Relaxed crystal structures

BiInO2 (R-3m), no spin, relaxed in r2SCAN+rVV10:
{"group": "R-3m", "cell": {"a": 3.263, "c": 20.195}, "sites": [["Bi", "3a", 0, 0, 0], ["In", "3b", 0, 0, 0.5], ["O", "6c", 0, 0, 0.2229]]}
